Relaxed structures from a DFT study of the coincidence interface of Rh(111) with N-terminated wurtzite AlN(000-1)

They can include metastable forms and reference structures, such as a clean host or a free molecule. Learned potentials proposed many of the starting structures, and made any amorphous part.

A slab (Al36N36Rh45), relaxed in r2SCAN with the first 18 atoms held:
117
Lattice="8.0621 4.6547 0 -8.0621 4.6547 0 0 0 29.0567" pbc="T T F"
N -0.896 1.544 22.467
N -3.583 3.096 22.467
N 1.792 3.096 22.467
N -6.27 4.647 22.467
N -0.896 4.647 22.467
N 4.479 4.647 22.467
N -3.583 6.199 22.467
N 1.792 6.199 22.467
N -0.896 7.751 22.467
Al 0 3.096 23.057
Al -2.687 4.647 23.057
Al 2.688 4.647 23.057
Al -5.375 6.199 23.057
Al 0 6.199 23.057
Al 5.375 6.199 23.057
Al -2.687 7.751 23.057
Al 2.688 7.751 23.057
Al 0 9.302 23.057
Rh -0.896 1.544 6.667
Rh 1.785 1.546 6.661
Rh -4.922 3.877 6.661
Rh -2.237 3.865 6.661
Rh 0.453 3.877 6.661
Rh 3.138 3.865 6.661
Rh 5.828 3.877 6.661
Rh -3.583 6.199 6.667
Rh -0.903 6.201 6.661
Rh 1.792 6.199 6.667
Rh 4.472 6.201 6.661
Rh 0.45 8.519 6.661
Rh 0.447 0.761 8.802
Rh -3.583 3.096 8.807
Rh -0.888 3.099 8.802
Rh 1.792 3.096 8.807
Rh 4.487 3.099 8.802
Rh -4.933 5.428 8.802
Rh -2.241 5.415 8.802
Rh 0.442 5.428 8.802
Rh 3.134 5.415 8.802
Rh 5.817 5.428 8.802
Rh -0.896 7.751 8.807
Rh 1.799 7.753 8.802
Rh 0.481 2.306 10.97
Rh -2.244 2.355 10.97
Rh 3.131 2.355 10.97
Rh -6.27 4.647 10.987
Rh -3.611 4.626 10.97
Rh -0.896 4.647 10.987
Rh 1.763 4.626 10.97
Rh 4.479 4.647 10.987
Rh 7.138 4.626 10.97
Rh -2.207 6.961 10.97
Rh 0.444 7.01 10.97
Rh 3.168 6.961 10.97
Rh 0.314 0.544 13.09
Rh -0.634 3.092 13.09
Rh 4.74 3.092 13.09
Rh -2.373 5.199 13.09
Rh 3.002 5.199 13.09
Rh -5.054 5.651 13.09
Rh 0.321 5.651 13.09
Rh 5.695 5.651 13.09
Rh 2.053 7.747 13.09
N 0.015 0.013 15.098
N -0.025 3.099 15.098
N 5.35 3.099 15.098
N -2.672 4.667 15.098
N 2.703 4.667 15.098
N -5.365 6.176 15.098
N 0.01 6.176 15.098
N 5.384 6.176 15.098
N 2.663 7.754 15.098
Al -3.583 3.096 15.495
Al 1.792 3.096 15.495
Al -0.896 7.751 15.495
Al -0.896 1.544 15.598
Al -6.27 4.647 15.616
Al -0.896 4.647 15.616
Al 4.479 4.647 15.616
Al -3.583 6.199 15.598
Al 1.792 6.199 15.598
N -0.896 1.544 17.538
N -3.583 3.096 17.481
N 1.792 3.096 17.481
N -6.27 4.647 17.544
N -0.896 4.647 17.544
N 4.479 4.647 17.544
N -3.583 6.199 17.538
N 1.792 6.199 17.538
N -0.896 7.751 17.481
Al -2.69 1.553 18.047
Al 2.684 1.553 18.047
Al 0.009 3.094 18.047
Al -2.693 4.64 18.047
Al 2.682 4.64 18.047
Al -0.003 6.208 18.047
Al -2.678 7.749 18.047
Al 2.697 7.749 18.047
Al -0.006 9.295 18.047
N 0.005 3.096 19.989
N -2.69 4.643 19.989
N 2.685 4.643 19.989
N -5.377 6.204 19.989
N -0.002 6.204 19.989
N 5.373 6.204 19.989
N -2.682 7.75 19.989
N 2.693 7.75 19.989
N -0.003 9.298 19.989
Al -0.896 1.544 20.51
Al -3.583 3.096 20.523
Al 1.792 3.096 20.523
Al -6.27 4.647 20.509
Al -0.896 4.647 20.509
Al 4.479 4.647 20.509
Al -3.583 6.199 20.51
Al 1.792 6.199 20.51
Al -0.896 7.751 20.523

A slab (Al36N36Rh46), relaxed in r2SCAN with the first 18 atoms held:
118
Lattice="8.0621 4.6547 0 -8.0621 4.6547 0 0 0 29.0567" pbc="T T F"
N -0.894 1.536 22.467
N -3.581 3.088 22.467
N 1.794 3.088 22.467
N -6.268 4.639 22.467
N -0.894 4.639 22.467
N 4.481 4.639 22.467
N -3.581 6.191 22.467
N 1.794 6.191 22.467
N -0.894 7.742 22.467
Al 0.002 3.088 23.057
Al -2.685 4.639 23.057
Al 2.69 4.639 23.057
Al -5.373 6.191 23.057
Al 0.002 6.191 23.057
Al 5.377 6.191 23.057
Al -2.685 7.742 23.057
Al 2.69 7.742 23.057
Al 0.002 9.294 23.057
Rh 0.458 0.762 6.606
Rh -3.58 3.085 6.608
Rh -0.896 3.092 6.601
Rh 1.795 3.09 6.608
Rh 4.477 3.08 6.604
Rh -4.927 5.408 6.606
Rh -2.232 5.414 6.601
Rh 0.447 5.411 6.601
Rh 3.133 5.423 6.604
Rh 5.834 5.415 6.604
Rh -0.897 7.742 6.608
Rh 1.789 7.748 6.606
Rh -2.232 2.315 8.747
Rh 0.448 2.315 8.748
Rh 3.132 2.299 8.74
Rh -3.577 4.639 8.748
Rh 1.789 4.642 8.747
Rh 4.481 4.639 8.715
Rh 7.182 4.641 8.74
Rh -2.237 6.961 8.747
Rh 0.448 6.963 8.748
Rh 3.129 6.978 8.74
Rh -6.268 4.639 8.766
Rh -0.894 4.639 8.755
Rh -0.891 1.533 10.93
Rh 1.775 1.511 10.939
Rh 3.124 3.832 10.882
Rh -4.937 3.892 10.939
Rh -2.202 3.864 10.933
Rh 0.432 3.893 10.933
Rh 5.859 3.867 10.882
Rh -3.585 6.19 10.93
Rh -0.911 6.16 10.933
Rh 1.795 6.194 10.93
Rh 4.461 6.218 10.882
Rh 0.481 8.514 10.939
Rh 4.481 4.639 12.916
Rh 3.03 2.147 13.067
Rh -2.303 2.204 13.087
Rh 0.337 2.508 13.062
Rh -3.354 4.639 13.062
Rh 1.92 4.636 13.087
Rh 7.365 4.629 13.067
Rh 0.337 6.77 13.062
Rh -2.297 7.077 13.087
Rh 3.048 7.142 13.067
N -2.667 1.561 15.117
N 0.015 3.064 15.081
N -2.712 4.64 15.081
N 2.659 4.642 15.117
N 8.036 4.643 15.071
N -5.355 6.213 15.071
N 0.017 6.213 15.081
N -2.673 7.715 15.117
N 2.7 7.715 15.071
Al -6.268 4.639 15.464
Al -0.894 4.639 15.478
Al -0.887 1.537 15.607
Al -3.585 3.092 15.595
Al 1.792 3.081 15.595
Al 4.481 4.639 15.572
Al -3.583 6.185 15.607
Al 1.79 6.196 15.607
Al -0.887 7.744 15.595
N -0.891 1.535 17.54
N -3.583 3.089 17.536
N 1.794 3.085 17.536
N -6.268 4.639 17.464
N -0.894 4.639 17.473
N 4.481 4.639 17.511
N -3.583 6.188 17.54
N 1.793 6.194 17.54
N -0.891 7.744 17.536
Al -0.001 3.097 18.044
Al -2.675 4.638 18.044
Al -5.38 6.18 18.044
Al -0.004 6.183 18.044
Al 2.684 7.754 18.044
Al 0.015 9.293 18.044
Al 2.689 4.638 18.052
Al 5.376 6.191 18.052
Al -2.684 7.743 18.052
N 0 3.093 19.987
N -2.68 4.639 19.987
N 2.692 4.639 19.991
N -5.376 6.185 19.987
N -0.001 6.186 19.987
N 5.375 6.188 19.991
N -2.686 7.745 19.991
N 2.687 7.748 19.987
N 0.008 9.294 19.987
Al -0.892 1.536 20.511
Al -3.582 3.089 20.512
Al 1.793 3.087 20.512
Al -6.268 4.639 20.525
Al -0.894 4.639 20.524
Al 4.481 4.639 20.522
Al -3.581 6.189 20.511
Al 1.793 6.192 20.511
Al -0.892 7.742 20.512

A slab (Al36N36Rh47), relaxed in r2SCAN with the first 18 atoms held:
119
Lattice="8.0621 4.6547 0 -8.0621 4.6547 0 0 0 29.0567" pbc="T T F"
N -0.894 1.545 22.467
N -3.582 3.097 22.467
N 1.793 3.097 22.467
N -6.269 4.648 22.467
N -0.894 4.648 22.467
N 4.48 4.648 22.467
N -3.582 6.2 22.467
N 1.793 6.2 22.467
N -0.894 7.751 22.467
Al 0.001 3.097 23.057
Al -2.686 4.648 23.057
Al 2.689 4.648 23.057
Al -5.373 6.2 23.057
Al 0.001 6.2 23.057
Al 5.376 6.2 23.057
Al -2.686 7.751 23.057
Al 2.689 7.751 23.057
Al 0.001 9.303 23.057
Rh 0.461 0.763 6.547
Rh -3.582 3.097 6.542
Rh -0.9 3.092 6.532
Rh 1.793 3.097 6.534
Rh 4.48 3.11 6.547
Rh -4.919 5.422 6.532
Rh -2.241 5.428 6.533
Rh 0.438 5.417 6.547
Rh 3.135 5.431 6.532
Rh 5.829 5.424 6.533
Rh 1.791 7.747 6.533
Rh -0.894 7.751 6.536
Rh -2.241 2.323 8.691
Rh 0.444 2.322 8.68
Rh 3.138 2.316 8.68
Rh -6.261 4.648 8.693
Rh -3.582 4.644 8.691
Rh -0.899 4.641 8.693
Rh 1.797 4.652 8.68
Rh 4.476 4.656 8.693
Rh 7.164 4.653 8.682
Rh -2.24 6.97 8.682
Rh 0.455 6.976 8.682
Rh 3.14 6.977 8.691
Rh 1.763 1.531 10.85
Rh 0.452 3.906 10.85
Rh 3.164 3.853 10.85
Rh 5.825 3.906 10.848
Rh -0.924 6.184 10.848
Rh 0.477 8.509 10.848
Rh -0.908 1.549 10.873
Rh -2.249 3.845 10.883
Rh -4.897 3.877 10.883
Rh -3.578 6.186 10.873
Rh 1.803 6.21 10.873
Rh 4.462 6.222 10.883
Rh 1.793 3.097 12.895
Rh -0.894 7.751 12.902
Rh -2.334 5.254 13.035
Rh 5.725 5.592 13.035
Rh 1.988 7.753 13.035
Rh 0.397 0.66 13.057
Rh -0.779 3.097 13.054
Rh 4.602 3.106 13.057
Rh 3.079 5.324 13.054
Rh -4.984 5.524 13.054
Rh 0.38 5.524 13.057
N 0.011 0.017 15.093
N -0.026 3.096 15.102
N 5.35 3.093 15.093
N -2.673 4.674 15.063
N 2.702 4.672 15.102
N -5.359 6.176 15.102
N 0.017 6.179 15.093
N 5.392 6.176 15.063
N 2.66 7.749 15.063
Al -3.582 3.097 15.455
Al -0.9 1.545 15.594
Al 1.793 3.097 15.571
Al -6.268 4.642 15.586
Al -0.9 4.65 15.586
Al 4.485 4.652 15.586
Al -3.579 6.195 15.594
Al 1.796 6.204 15.594
Al -0.894 7.751 15.566
N -0.896 1.544 17.536
N -3.582 3.097 17.461
N 1.793 3.097 17.508
N -6.27 4.646 17.533
N -0.896 4.65 17.533
N 4.482 4.649 17.533
N -3.58 6.199 17.536
N 1.793 6.202 17.536
N -0.894 7.751 17.503
Al -2.693 1.555 18.039
Al -5.361 3.097 18.039
Al 0 3.098 18.049
Al -2.692 4.637 18.039
Al 2.69 4.649 18.049
Al -5.374 6.198 18.049
Al 0.001 6.2 18.052
Al -2.685 7.752 18.052
Al 0.001 9.302 18.052
N 0.004 3.097 19.989
N -2.689 4.643 19.985
N 2.687 4.646 19.989
N -5.375 6.202 19.989
N 0 6.203 19.99
N 5.373 6.205 19.985
N -2.683 7.751 19.99
N 2.695 7.752 19.985
N 0 9.3 19.99
Al -0.896 1.546 20.512
Al -3.582 3.097 20.523
Al 1.793 3.097 20.521
Al -6.268 4.647 20.512
Al -0.896 4.648 20.512
Al 4.481 4.65 20.512
Al -3.581 6.198 20.512
Al 1.794 6.201 20.512
Al -0.894 7.751 20.523

A slab (Al36N36Rh48), relaxed in r2SCAN with the first 18 atoms held:
120
Lattice="8.0621 4.6547 0 -8.0621 4.6547 0 0 0 29.0567" pbc="T T F"
N -0.895 1.547 22.467
N -3.582 3.099 22.467
N 1.792 3.099 22.467
N -6.27 4.65 22.467
N -0.895 4.65 22.467
N 4.48 4.65 22.467
N -3.582 6.202 22.467
N 1.792 6.202 22.467
N -0.895 7.754 22.467
Al 0.001 3.099 23.057
Al -2.686 4.65 23.057
Al 2.688 4.65 23.057
Al -5.374 6.202 23.057
Al 0.001 6.202 23.057
Al 5.376 6.202 23.057
Al -2.686 7.754 23.057
Al 2.688 7.754 23.057
Al 0.001 9.305 23.057
Rh -0.444 0.772 6.509
Rh -4.479 3.096 6.509
Rh -1.791 3.099 6.505
Rh 0.896 3.096 6.509
Rh 3.584 3.099 6.505
Rh -5.823 5.428 6.509
Rh -3.132 5.427 6.509
Rh -0.449 5.428 6.509
Rh 2.243 5.427 6.509
Rh 4.926 5.428 6.509
Rh -1.792 7.751 6.509
Rh 0.897 7.754 6.505
Rh -3.135 2.32 8.653
Rh -0.444 2.324 8.653
Rh 2.239 2.32 8.653
Rh -7.167 4.653 8.653
Rh -4.478 4.65 8.675
Rh -1.793 4.653 8.653
Rh 0.897 4.65 8.675
Rh 3.582 4.653 8.653
Rh 6.271 4.65 8.675
Rh -3.131 6.978 8.653
Rh -0.448 6.975 8.653
Rh 2.243 6.978 8.653
Rh -1.757 1.546 10.827
Rh 0.897 1.547 10.847
Rh -3.152 3.846 10.827
Rh 2.223 3.846 10.827
Rh -5.838 3.904 10.827
Rh -0.463 3.904 10.827
Rh 4.912 3.904 10.827
Rh -4.444 6.201 10.827
Rh -1.791 6.202 10.847
Rh 0.93 6.201 10.827
Rh 3.584 6.202 10.847
Rh -0.465 8.501 10.827
Rh -1.791 3.099 12.932
Rh 3.584 3.099 12.932
Rh 0.897 7.754 12.932
Rh -0.386 0.668 13.038
Rh -4.598 3.098 13.038
Rh 0.777 3.098 13.038
Rh -3.073 5.323 13.038
Rh 2.301 5.323 13.038
Rh -5.763 5.531 13.038
Rh -0.388 5.531 13.038
Rh 4.987 5.531 13.038
Rh -1.911 7.752 13.038
N -0.008 0.015 15.089
N -5.353 3.097 15.089
N 0.022 3.097 15.089
N -2.695 4.669 15.089
N 2.679 4.669 15.089
N -5.386 6.185 15.089
N -0.011 6.185 15.089
N 5.364 6.185 15.089
N -2.666 7.752 15.089
Al -0.9 1.554 15.572
Al -3.574 3.1 15.572
Al 1.801 3.1 15.572
Al -6.273 4.643 15.572
Al -0.898 4.643 15.572
Al 4.477 4.643 15.572
Al -3.587 6.208 15.572
Al 1.787 6.208 15.572
Al -0.887 7.755 15.572
N -0.899 1.554 17.519
N -3.575 3.099 17.519
N 1.8 3.099 17.519
N -6.273 4.644 17.519
N -0.898 4.644 17.519
N 4.476 4.644 17.519
N -3.586 6.208 17.519
N 1.789 6.208 17.519
N -0.887 7.754 17.519
Al 0.005 3.099 18.046
Al -2.688 4.654 18.046
Al 2.687 4.654 18.046
Al 8.061 4.654 18.046
Al -5.376 6.199 18.046
Al -0.001 6.199 18.046
Al 5.374 6.199 18.046
Al -2.683 7.753 18.046
Al 2.692 7.753 18.046
N 0.002 3.099 19.987
N -2.687 4.652 19.987
N 2.688 4.652 19.987
N -5.375 6.201 19.987
N 0 6.201 19.987
N 5.375 6.201 19.987
N -2.685 7.754 19.987
N 2.69 7.754 19.987
N 0 9.306 19.987
Al -0.895 1.548 20.515
Al -3.582 3.099 20.515
Al 1.793 3.099 20.515
Al -6.27 4.65 20.515
Al -0.895 4.65 20.515
Al 4.48 4.65 20.515
Al -3.583 6.203 20.515
Al 1.792 6.203 20.515
Al -0.894 7.754 20.515

A slab (Al36N36Rh49), relaxed in r2SCAN with the first 18 atoms held:
121
Lattice="8.0621 4.6547 0 -8.0621 4.6547 0 0 0 29.0567" pbc="T T F"
N -0.895 1.547 22.467
N -3.583 3.099 22.467
N 1.792 3.099 22.467
N -6.27 4.65 22.467
N -0.895 4.65 22.467
N 4.48 4.65 22.467
N -3.583 6.202 22.467
N 1.792 6.202 22.467
N -0.895 7.753 22.467
Al 0.001 3.099 23.057
Al -2.687 4.65 23.057
Al 2.688 4.65 23.057
Al -5.374 6.202 23.057
Al 0.001 6.202 23.057
Al 5.375 6.202 23.057
Al -2.687 7.753 23.057
Al 2.688 7.753 23.057
Al 0.001 9.305 23.057
Rh -0.134 0.3 6.128
Rh 3.899 2.592 6.12
Rh -2.815 4.931 6.136
Rh -0.136 4.937 6.143
Rh 2.537 4.944 6.13
Rh 5.239 4.951 6.095
Rh -1.497 7.257 6.135
Rh 1.188 7.275 6.136
Rh -4.165 2.619 6.164
Rh -1.465 2.616 6.161
Rh 1.213 2.609 6.175
Rh -5.495 4.944 6.152
Rh 3.893 4.157 8.229
Rh 6.585 4.162 8.236
Rh -2.79 1.826 8.27
Rh 2.565 1.835 8.304
Rh -6.843 4.195 8.272
Rh -4.141 4.177 8.332
Rh -1.483 4.161 8.339
Rh 1.187 4.179 8.324
Rh -2.838 6.456 8.298
Rh -0.16 6.463 8.287
Rh 2.51 6.489 8.263
Rh -0.123 1.842 8.354
Rh 5.255 3.357 10.348
Rh 3.888 5.739 10.306
Rh -0.099 8.029 10.334
Rh -5.505 3.421 10.389
Rh 2.558 3.429 10.401
Rh -1.451 1.041 10.519
Rh -2.816 3.341 10.528
Rh -0.132 3.392 10.501
Rh 1.205 1.072 10.558
Rh -1.527 5.664 10.576
Rh 1.169 5.707 10.612
Rh -4.184 5.699 10.71
Rh 4.211 4.433 12.408
Rh 3.704 7.055 12.496
Rh 1.229 7.622 12.521
Rh -1.344 8.495 12.454
Rh 2.418 2.389 12.646
Rh -0.047 3.277 13.014
Rh -2.513 4.267 12.971
Rh -0.493 5.901 12.988
Rh -3.015 6.768 13.028
Rh 0.449 0.705 13.144
Rh -2.059 1.626 13.084
Rh 1.928 4.988 13.07
Rh -5.095 4.659 13.401
N -2.728 7.682 15.007
N 0.005 0.027 15.144
N -5.354 3.181 15.104
N -2.654 4.596 15.126
N 2.65 4.683 15.075
N -5.366 6.155 15.094
N -0.036 6.208 15.079
N 5.406 6.176 15.106
N 0.015 3.103 15.187
Al 1.807 3.093 15.545
Al 4.465 4.621 15.475
Al 1.777 6.257 15.516
Al -0.925 7.766 15.504
Al -0.885 1.564 15.636
Al -3.567 3.069 15.584
Al -0.877 4.646 15.602
Al -3.575 6.145 15.6
Al -6.305 4.659 15.698
N -3.581 3.082 17.536
N 1.813 3.09 17.514
N 4.478 4.636 17.466
N -3.58 6.181 17.534
N 1.786 6.224 17.49
N -0.91 7.763 17.488
N -0.897 1.55 17.569
N -6.278 4.653 17.596
N -0.889 4.657 17.552
Al 0.017 3.103 18.041
Al 2.688 4.66 18.005
Al -0.003 6.219 18.031
Al 5.368 6.181 18.044
Al -2.693 7.749 18.031
Al -2.679 4.633 18.059
Al 8.043 4.644 18.068
Al -5.367 6.208 18.073
Al 2.693 7.748 18.06
N 0.008 3.1 19.993
N -2.686 4.644 19.999
N 2.688 4.656 19.969
N -5.371 6.205 20.005
N 0.001 6.21 19.984
N 5.37 6.192 19.99
N 2.69 7.75 19.999
N -2.69 7.753 19.981
N -0.006 9.299 20.004
Al -0.897 1.549 20.506
Al -3.581 3.092 20.515
Al 1.796 3.105 20.511
Al -6.272 4.649 20.51
Al 4.474 4.646 20.512
Al -0.89 4.652 20.504
Al -3.579 6.199 20.515
Al 1.791 6.201 20.511
Al -0.9 7.751 20.518

A slab (Al36N36Rh45), relaxed in r2SCAN with the first 18 atoms held:
117
Lattice="8.0621 4.6547 0 -8.0621 4.6547 0 0 0 29.0567" pbc="T T F"
N -0.897 1.545 22.467
N -3.585 3.096 22.467
N 1.79 3.096 22.467
N -6.272 4.648 22.467
N -0.897 4.648 22.467
N 4.477 4.648 22.467
N -3.585 6.199 22.467
N 1.79 6.199 22.467
N -0.897 7.751 22.467
Al -0.002 3.096 23.057
Al -2.689 4.648 23.057
Al 2.686 4.648 23.057
Al -5.376 6.199 23.057
Al -0.002 6.199 23.057
Al 5.373 6.199 23.057
Al -2.689 7.751 23.057
Al 2.686 7.751 23.057
Al -0.002 9.302 23.057
Rh -0.897 1.545 6.641
Rh 1.781 1.554 6.636
Rh -4.916 3.875 6.636
Rh -2.245 3.859 6.636
Rh 0.459 3.875 6.636
Rh 3.13 3.859 6.636
Rh 5.834 3.875 6.636
Rh -3.585 6.199 6.641
Rh -0.907 6.209 6.636
Rh 1.79 6.199 6.641
Rh 4.468 6.209 6.636
Rh 0.443 8.514 6.636
Rh 0.444 0.766 8.781
Rh -3.585 3.096 8.789
Rh -0.894 3.096 8.781
Rh 1.79 3.096 8.789
Rh 4.481 3.096 8.781
Rh -4.93 5.426 8.781
Rh -2.243 5.421 8.781
Rh 0.445 5.426 8.781
Rh 3.132 5.421 8.781
Rh 5.82 5.426 8.781
Rh -0.897 7.751 8.789
Rh 1.793 7.751 8.781
Rh -2.215 2.342 10.96
Rh 0.452 2.287 10.96
Rh 3.159 2.342 10.96
Rh -6.272 4.648 10.973
Rh -0.897 4.648 10.973
Rh 4.477 4.648 10.973
Rh -3.617 4.659 10.96
Rh 1.758 4.659 10.96
Rh 7.133 4.659 10.96
Rh -2.235 6.942 10.96
Rh 3.14 6.942 10.96
Rh 0.472 6.997 10.96
Rh 2.072 1.545 13.09
Rh -5.069 3.627 13.09
Rh 0.305 3.627 13.09
Rh 5.68 3.627 13.09
Rh -2.383 4.116 13.09
Rh 2.992 4.116 13.09
Rh -0.615 6.2 13.09
Rh 4.76 6.2 13.09
Rh 0.305 8.771 13.09
N 2.663 1.542 15.104
N -5.368 3.117 15.104
N 0.007 3.117 15.104
N 5.382 3.117 15.104
N -2.675 4.63 15.104
N 2.699 4.63 15.104
N -0.024 6.196 15.104
N 5.351 6.196 15.104
N 0.012 9.284 15.104
Al -0.897 1.545 15.502
Al -3.585 6.199 15.502
Al 1.79 6.199 15.502
Al -3.585 3.096 15.598
Al 1.79 3.096 15.598
Al -6.272 4.648 15.616
Al -0.897 4.648 15.616
Al 4.477 4.648 15.616
Al -0.897 7.751 15.598
N -0.897 1.545 17.487
N -3.585 3.096 17.541
N 1.79 3.096 17.541
N -6.272 4.648 17.547
N -0.897 4.648 17.547
N 4.477 4.648 17.547
N -3.585 6.199 17.487
N 1.79 6.199 17.487
N -0.897 7.751 17.541
Al -0.005 3.088 18.047
Al -2.695 4.654 18.047
Al 2.68 4.654 18.047
Al 8.055 4.654 18.047
Al -5.368 6.201 18.047
Al 0.007 6.201 18.047
Al 5.382 6.201 18.047
Al -2.692 7.742 18.047
Al 2.683 7.742 18.047
N -0.004 3.092 19.991
N -2.692 4.652 19.991
N 2.683 4.652 19.991
N 8.058 4.652 19.991
N -5.372 6.2 19.991
N 0.003 6.2 19.991
N 5.378 6.2 19.991
N -2.691 7.746 19.991
N 2.684 7.746 19.991
Al -0.897 1.545 20.521
Al -3.585 3.096 20.509
Al 1.79 3.096 20.509
Al -6.272 4.648 20.508
Al -0.897 4.648 20.508
Al 4.477 4.648 20.508
Al -3.585 6.199 20.521
Al 1.79 6.199 20.521
Al -0.897 7.751 20.509

A slab (Al36N36Rh45), relaxed in r2SCAN with the first 18 atoms held:
117
Lattice="8.0621 4.6547 0 -8.0621 4.6547 0 0 0 29.0567" pbc="T T F"
N -0.896 1.544 22.467
N -3.583 3.096 22.467
N 1.791 3.096 22.467
N -6.271 4.647 22.467
N -0.896 4.647 22.467
N 4.479 4.647 22.467
N -3.583 6.199 22.467
N 1.791 6.199 22.467
N -0.896 7.75 22.467
Al 0 3.096 23.057
Al -2.688 4.647 23.057
Al 2.687 4.647 23.057
Al -5.375 6.199 23.057
Al 0 6.199 23.057
Al 5.374 6.199 23.057
Al -2.688 7.75 23.057
Al 2.687 7.75 23.057
Al 0 9.302 23.057
Rh 0.896 1.544 6.621
Rh -1.783 1.552 6.616
Rh -5.834 3.875 6.616
Rh -3.133 3.86 6.616
Rh -0.459 3.875 6.616
Rh 2.242 3.86 6.616
Rh 4.915 3.875 6.616
Rh -4.47 6.207 6.616
Rh -1.792 6.199 6.621
Rh 0.904 6.207 6.616
Rh 3.583 6.199 6.621
Rh -0.446 8.515 6.616
Rh -0.445 0.762 8.762
Rh -4.486 3.096 8.762
Rh -1.792 3.096 8.766
Rh 0.888 3.096 8.762
Rh 3.583 3.096 8.766
Rh -5.819 5.429 8.762
Rh -3.132 5.417 8.762
Rh -0.444 5.429 8.762
Rh 2.242 5.417 8.762
Rh 4.931 5.429 8.762
Rh -1.799 7.751 8.762
Rh 0.896 7.75 8.766
Rh -0.467 2.276 10.932
Rh -3.164 2.358 10.932
Rh 2.211 2.358 10.932
Rh -7.119 4.653 10.932
Rh -1.744 4.653 10.932
Rh 3.63 4.653 10.932
Rh -3.154 6.931 10.932
Rh 2.22 6.931 10.932
Rh -0.477 7.013 10.932
Rh -4.479 4.647 10.965
Rh 0.896 4.647 10.965
Rh 6.27 4.647 10.965
Rh -2.148 1.527 13.08
Rh -5.63 3.571 13.08
Rh -0.255 3.571 13.08
Rh 5.119 3.571 13.08
Rh -2.972 4.189 13.08
Rh 2.403 4.189 13.08
Rh -4.836 6.182 13.08
Rh 0.539 6.182 13.08
Rh -0.284 8.843 13.08
N -5.38 3.113 15.104
N -0.005 3.113 15.104
N 5.369 3.113 15.104
N -2.7 4.634 15.104
N 2.675 4.634 15.104
N -5.357 6.195 15.104
N 0.017 6.195 15.104
N 5.392 6.195 15.104
N -0.013 9.289 15.104
Al -0.882 1.549 15.572
Al -3.587 3.081 15.572
Al 1.788 3.081 15.572
Al -6.282 4.657 15.572
Al -0.907 4.657 15.572
Al 4.468 4.657 15.572
Al -3.569 6.203 15.572
Al 1.805 6.203 15.572
Al -0.899 7.736 15.572
N -0.889 1.545 17.525
N -3.586 3.089 17.525
N 1.788 3.089 17.525
N -6.275 4.653 17.525
N -0.9 4.653 17.525
N 4.475 4.653 17.525
N -3.576 6.2 17.525
N 1.798 6.2 17.525
N -0.899 7.744 17.525
Al -0.002 3.099 18.046
Al -2.69 4.644 18.046
Al 2.685 4.644 18.046
Al -5.371 6.199 18.046
Al 0.003 6.199 18.046
Al 5.378 6.199 18.046
Al -2.689 7.754 18.046
Al 2.686 7.754 18.046
Al -0.002 9.299 18.046
N -0.001 3.097 19.991
N -2.688 4.646 19.991
N 2.686 4.646 19.991
N -5.374 6.199 19.991
N 0.001 6.199 19.991
N 5.376 6.199 19.991
N -2.688 7.752 19.991
N 2.687 7.752 19.991
N -0.001 9.301 19.991
Al -0.895 1.544 20.511
Al -3.584 3.095 20.511
Al 1.791 3.095 20.511
Al -6.271 4.648 20.511
Al -0.896 4.648 20.511
Al 4.478 4.648 20.511
Al -3.583 6.199 20.511
Al 1.792 6.199 20.511
Al -0.896 7.75 20.511
